Relaxed point defects in Zr9C6Ga2 (C2/m)

Each is one defect in a periodic cell, named by the atoms that it adds and removes. Nearby atoms may have rearranged, and its site needn't be the most stable one. Unless it was free, the lattice is the bulk crystal's, which may come from another functional.

One interstitial He atom (C18Ga6HeZr27), relaxed in r2SCAN with the lattice free:
52
Lattice="0.0202 0.0002 -9.418 -8.7547 5.0177 9.4044 -17.5094 20.0712 18.8085" pbc="T T T"
Ga -2.845 1.68 -4.704
Zr -4.818 5.019 -2.578
C -3.856 3.344 -1.359
C -6.785 5.005 -1.416
Zr -2.889 1.665 0.017
Zr -5.806 3.344 -0.002
Zr -8.712 5.007 0.002
Zr -8.711 8.362 -0.004
C -4.847 5.02 1.395
C -7.749 6.69 1.402
Zr -3.859 3.345 2.59
Zr -6.759 5.019 2.589
Zr -9.689 6.676 2.596
Zr -9.688 10.049 2.595
Ga -5.8 3.344 4.715
Ga -5.863 6.688 4.715
Ga -11.598 10.027 4.7
He -8.8 8.359 5.558
Zr -7.728 6.639 6.83
Zr -10.684 11.708 6.821
Zr -13.58 13.38 6.816
Zr -10.731 8.362 6.861
C -9.689 6.698 8.003
C -9.689 10.027 8.002
C -12.593 11.71 8.023
C -15.557 13.38 7.959
C -15.54 16.737 7.988
Zr -11.644 10.042 9.421
Zr -14.549 11.704 9.406
Zr -14.549 15.056 9.406
Zr -17.467 16.735 9.406
C -10.647 8.362 10.845
C -13.598 13.38 10.794
C -16.503 15.052 10.806
C -16.51 18.398 10.826
C -10.651 11.707 10.852
Zr -12.624 11.707 12.008
Zr -15.502 13.38 11.97
Zr -15.514 16.723 11.993
Zr -18.44 18.398 12.04
Ga -14.619 15.053 14.119
Ga -20.37 18.397 14.111
Zr -16.483 15.103 16.235
Zr -16.513 18.398 16.198
Zr -19.439 20.07 16.225
Zr -22.327 21.741 16.231
C -18.444 18.398 17.407
C -21.348 20.067 17.427
Zr -20.392 18.398 18.823
C -22.357 21.74 20.204
C -19.406 20.071 20.256
Zr -21.379 20.071 21.413
